Relaxed point defects in B2SeS (P2/m)

Each is one defect in a periodic cell, named by the atoms that it adds and removes. Nearby atoms may have rearranged, and its site needn't be the most stable one. Unless it was free, the lattice is the bulk crystal's, which may come from another functional.

One interstitial H atom (B32HS16Se16, charge +1), loosely relaxed in r2SCAN+rVV10:
65
Lattice="-3.6817 6.3054 -6.9994 -3.6817 -6.3054 -6.9994 -10.9092 0 -0.0708" pbc="T T T"
B -7.375 -0.074 -13.16
B -12.776 -0.001 -13.185
Se -14.658 -0.011 -12.226
Se -9.207 0.005 -12.186
H -6.452 1.574 -11.144
Se -12.752 -3.151 -8.862
Se -12.754 -0.001 -8.865
Se -12.754 3.157 -8.864
Se -7.296 -3.148 -8.833
Se -7.3 0.002 -8.815
Se -7.298 3.152 -8.815
S -10.039 -4.729 -8.676
S -10.047 -1.576 -8.686
S -10.052 1.577 -8.676
S -10.046 4.731 -8.684
S -4.596 -4.729 -8.647
S -4.594 -1.576 -8.645
S -4.598 1.577 -8.627
S -4.596 4.73 -8.645
B -11.811 -4.729 -7.907
B -6.37 -4.728 -7.861
B -14.624 -3.151 -7.928
B -9.165 -3.148 -7.875
B -11.816 -1.573 -7.896
B -6.363 -1.58 -7.856
B -14.619 -0.003 -7.91
B -9.178 0 -7.875
B -11.825 1.577 -7.895
B -14.619 3.156 -7.91
B -9.176 3.153 -7.875
B -11.815 4.727 -7.895
B -6.365 4.734 -7.855
B -6.368 1.576 -7.84
B -11.831 -4.73 -6.208
B -6.456 -4.726 -6.174
B -9.097 -3.153 -6.186
B -3.694 -3.08 -6.161
B -11.909 -1.568 -6.21
B -6.454 -1.567 -6.167
B -9.105 0.002 -6.185
B -11.916 1.577 -6.208
B -6.454 1.574 -6.155
B -9.106 3.15 -6.185
B -11.907 4.72 -6.209
B -6.452 4.72 -6.166
B -3.659 0.01 -6.149
B -3.662 3.144 -6.149
S -13.677 -4.731 -5.579
S -8.22 -4.729 -5.375
S -13.681 -1.574 -5.413
S -8.223 -1.579 -5.385
S -13.688 1.577 -5.418
S -8.227 1.576 -5.38
S -13.679 4.724 -5.412
S -8.221 4.728 -5.385
Se -5.525 -3.154 -5.181
Se -10.981 -3.144 -5.226
Se -10.977 0.004 -5.24
Se -5.519 -0.001 -5.185
Se -10.977 3.147 -5.235
Se -5.523 3.149 -5.186
Se -9.069 0 -1.862
Se -3.614 -0.001 -1.834
B -10.942 -0.003 -0.929
B -5.482 -0.005 -0.874

One interstitial H atom (B32HS16Se16, charge -1), loosely relaxed in r2SCAN+rVV10:
65
Lattice="-3.6817 6.3054 -6.9994 -3.6817 -6.3054 -6.9994 -10.9092 0 -0.0708" pbc="T T T"
B -12.799 -0.009 -13.201
B -7.342 0.001 -13.144
Se -14.644 -0.023 -12.258
Se -9.214 0.002 -12.201
Se -12.696 -3.149 -9.043
Se -12.763 0.004 -8.876
Se -12.754 3.149 -8.88
Se -7.297 -3.152 -8.806
Se -7.289 -0.007 -8.818
Se -7.295 3.153 -8.844
S -10.037 -4.733 -8.684
S -10.037 -1.568 -8.681
S -10.052 1.575 -8.697
S -10.05 4.729 -8.699
S -4.604 -4.729 -8.633
S -4.601 -1.575 -8.632
S -4.594 1.574 -8.648
S -4.594 4.73 -8.646
B -14.579 -3.154 -7.992
B -11.821 -4.721 -7.931
B -9.17 -3.152 -7.863
B -11.821 -1.581 -7.928
B -14.627 -0.005 -7.903
B -9.166 0.008 -7.883
B -11.824 1.575 -7.906
B -6.364 1.578 -7.861
B -14.621 3.152 -7.92
B -9.17 3.151 -7.896
B -11.822 4.726 -7.909
B -6.366 4.729 -7.863
B -6.367 -4.718 -7.817
B -6.365 -1.589 -7.816
H -12.856 -3.148 -6.703
B -14.005 -3.154 -6.41
B -11.918 -4.739 -6.21
B -9.118 -3.152 -6.171
B -11.919 -1.566 -6.208
B -9.114 0.007 -6.2
B -11.918 1.574 -6.22
B -6.452 1.571 -6.175
B -9.106 3.152 -6.206
B -3.652 3.153 -6.161
B -11.915 4.726 -6.222
B -6.451 4.732 -6.176
B -6.469 -4.691 -6.127
B -6.466 -1.616 -6.125
B -3.662 -0.003 -6.141
S -13.683 -4.787 -5.387
S -8.257 -4.761 -5.391
S -13.682 -1.521 -5.384
S -8.255 -1.548 -5.388
S -13.689 1.585 -5.433
S -8.224 1.581 -5.405
S -13.685 4.72 -5.433
S -8.223 4.723 -5.409
Se -10.957 0.023 -5.254
Se -10.983 3.148 -5.262
Se -10.969 -3.154 -5.215
Se -5.534 -0.002 -5.197
Se -5.522 3.151 -5.209
Se -5.677 -3.155 -5.071
Se -9.077 -0.004 -1.875
Se -3.614 0.008 -1.819
B -10.945 0.005 -0.908
B -5.49 -0.009 -0.886

One interstitial H atom (B72HS36Se36, atomic moments summing to 0.5 μB), loosely relaxed in r2SCAN+rVV10:
145
Lattice="7.2274 -9.4581 -6.9285 7.2274 9.4581 -6.9285 1.9089 0 13.9633" pbc="T T T"
B 14.481 -0.006 -13.017
Se 12.613 -0.002 -12.065
Se 14.518 -0.004 -8.686
S 11.77 -1.579 -8.537
S 11.769 1.575 -8.54
B 9.999 -1.577 -7.751
B 9.998 1.574 -7.755
B 9.997 4.729 -7.755
B 10 -4.732 -7.744
B 12.648 -0.002 -7.738
B 7.253 -6.306 -6.075
B 9.904 -4.727 -6.056
B 7.253 -3.148 -6.088
B 9.907 -1.575 -6.064
B 7.258 0.001 -6.086
B 12.712 0 -6.05
B 9.906 1.576 -6.068
B 7.258 3.152 -6.087
B 9.906 4.729 -6.068
B 7.257 6.304 -6.087
B 12.711 -3.152 -6.045
B 12.709 3.153 -6.048
S 8.126 -7.89 -5.281
S 8.128 -4.722 -5.283
S 8.133 -1.575 -5.282
S 8.134 1.577 -5.283
S 13.591 1.577 -5.251
S 8.134 4.728 -5.284
S 8.134 7.879 -5.283
S 13.591 -1.575 -5.247
Se 5.38 -6.306 -5.129
Se 5.384 -3.149 -5.137
Se 10.84 -3.149 -5.093
Se 5.387 0.001 -5.139
Se 10.842 0.002 -5.101
Se 5.386 3.151 -5.14
Se 10.837 3.152 -5.099
Se 5.386 6.305 -5.14
H 9.153 -6.295 -3.584
Se 7.284 -6.305 -1.757
Se 7.29 -3.151 -1.76
Se 7.292 0.002 -1.752
Se 7.295 3.153 -1.756
Se 7.29 6.301 -1.755
Se 12.749 -3.152 -1.723
Se 12.748 0.001 -1.721
Se 12.748 3.153 -1.721
S 4.541 -4.728 -1.612
S 10.004 -4.723 -1.573
S 4.543 -1.574 -1.609
S 9.999 -1.575 -1.575
S 4.542 1.576 -1.606
S 10 1.577 -1.575
S 4.542 4.729 -1.606
S 10 4.728 -1.574
B 8.226 -7.883 -0.8
B 5.413 -6.306 -0.806
B 8.227 -4.729 -0.8
B 5.42 -3.153 -0.81
B 10.88 -3.149 -0.771
B 2.772 -1.576 -0.823
B 8.226 -1.577 -0.792
B 13.681 -1.576 -0.756
B 5.421 0 -0.805
B 10.877 0.001 -0.773
B 2.772 1.577 -0.815
B 8.228 1.577 -0.789
B 13.68 1.576 -0.753
B 5.422 3.152 -0.81
B 10.877 3.152 -0.771
B 8.228 4.728 -0.789
B 5.421 6.304 -0.805
B 8.226 7.878 -0.792
B 8.134 -7.88 0.888
B 10.941 -6.306 0.908
B 8.134 -4.73 0.888
B 5.484 -3.153 0.878
B 10.942 -3.152 0.916
B 2.68 -1.577 0.864
B 8.135 -1.578 0.895
B 13.589 -1.576 0.931
B 5.485 -0.001 0.883
B 10.94 0 0.915
B 2.674 1.573 0.873
B 8.137 1.577 0.898
B 13.588 1.576 0.934
B 5.498 3.152 0.877
B 10.94 3.153 0.917
B 8.137 4.729 0.898
B 10.94 6.305 0.916
B 8.134 7.88 0.895
S 6.363 -4.73 1.677
S 11.819 -4.731 1.712
S 6.363 -1.579 1.681
S 11.818 -1.576 1.719
S 6.365 1.574 1.684
S 11.816 1.576 1.719
S 6.365 4.731 1.683
S 11.816 4.729 1.72
Se 3.614 -3.155 1.828
Se 3.614 -0.003 1.834
Se 3.613 3.151 1.828
Se 9.069 -6.305 1.852
Se 9.068 -3.157 1.857
Se 9.069 -0.003 1.86
Se 9.07 3.154 1.865
Se 9.069 6.306 1.863
Se 5.521 -3.155 5.206
Se 5.521 -0.003 5.206
Se 10.973 -0.003 5.243
Se 5.525 3.152 5.202
Se 10.976 3.151 5.242
Se 10.975 6.309 5.242
Se 10.973 -6.307 5.254
Se 10.975 -3.156 5.252
S 8.225 -7.88 5.392
S 8.225 -4.731 5.392
S 2.771 -1.58 5.353
S 8.225 -1.576 5.384
S 2.776 1.57 5.355
S 8.228 1.576 5.385
S 8.229 4.729 5.385
S 8.224 7.88 5.384
B 3.652 3.152 6.147
B 9.101 -6.306 6.199
B 6.452 -4.73 6.176
B 3.65 -3.155 6.156
B 9.101 -3.151 6.188
B 6.454 -1.578 6.172
B 3.651 -0.005 6.156
B 9.103 -0.001 6.189
B 6.456 1.575 6.169
B 9.104 3.152 6.188
B 6.456 4.729 6.169
B 9.104 6.306 6.188
B 3.714 -0.001 7.844
B 6.361 -4.729 7.863
B 6.361 -1.575 7.859
B 6.363 1.576 7.856
B 6.364 4.728 7.856
S 4.59 -1.577 8.647
S 4.591 1.577 8.641
Se 1.84 0.002 8.782
Se 3.746 0.002 12.179
B 1.872 -0.003 13.116
